Relaxed crystal structures

RbNa2HoBr6 (C2), relaxed in r2SCAN+rVV10:
{"group": "C2", "cell": {"a": 7.201, "b": 12.471, "c": 8.427, "beta": 107.41}, "sites": [["Rb", "2a", 0, 0, 0], ["Na", "2b", 0, 0.1579, 0.5], ["Na", "2b", 0, 0.4908, 0.5], ["Ho", "2b", 0, 0.8242, 0.5], ["Br", "4c", 0.2288, 0.9824, 0.6988], ["Br", "4c", 0.2279, 0.666, 0.698], ["Br", "4c", 0.2472, 0.8239, 0.3011]]}

Rb2NaHoF6 (Fm-3m), relaxed in r2SCAN+rVV10:
{"group": "Fm-3m", "cell": {"a": 8.738}, "sites": [["Rb", "8c", 0.25, 0.25, 0.25], ["Na", "4b", 0.5, 0.5, 0.5], ["Ho", "4a", 0, 0, 0], ["F", "24e", 0.2453, 0, 0]]}

Rb2NaLuF6 (Fm-3m), relaxed in r2SCAN+rVV10:
{"group": "Fm-3m", "cell": {"a": 8.701}, "sites": [["Rb", "8c", 0.25, 0.25, 0.25], ["Na", "4b", 0.5, 0.5, 0.5], ["Lu", "4a", 0, 0, 0], ["F", "24e", 0.2443, 0, 0]]}

Rb2NaTlF6 (Fm-3m), relaxed in r2SCAN+rVV10:
{"group": "Fm-3m", "cell": {"a": 8.73}, "sites": [["Rb", "8c", 0.25, 0.25, 0.25], ["Na", "4b", 0.5, 0.5, 0.5], ["Tl", "4a", 0, 0, 0], ["F", "24e", 0.2472, 0, 0]]}

Rb2NaBiF6 (Fm-3m), relaxed in r2SCAN+rVV10:
{"group": "Fm-3m", "cell": {"a": 8.911}, "sites": [["Rb", "8c", 0.25, 0.25, 0.25], ["Na", "4b", 0.5, 0.5, 0.5], ["Bi", "4a", 0, 0, 0], ["F", "24e", 0.2517, 0, 0]]}

RbNaLu2O4 (R-3m), relaxed in r2SCAN+rVV10:
{"group": "R-3m", "cell": {"a": 3.356, "c": 35.69}, "sites": [["Rb", "3a", 0, 0, 0], ["Na", "3b", 0, 0, 0.5], ["Lu", "6c", 0, 0, 0.2423], ["O", "6c", 0, 0, 0.1232], ["O", "6c", 0, 0, 0.3922]]}
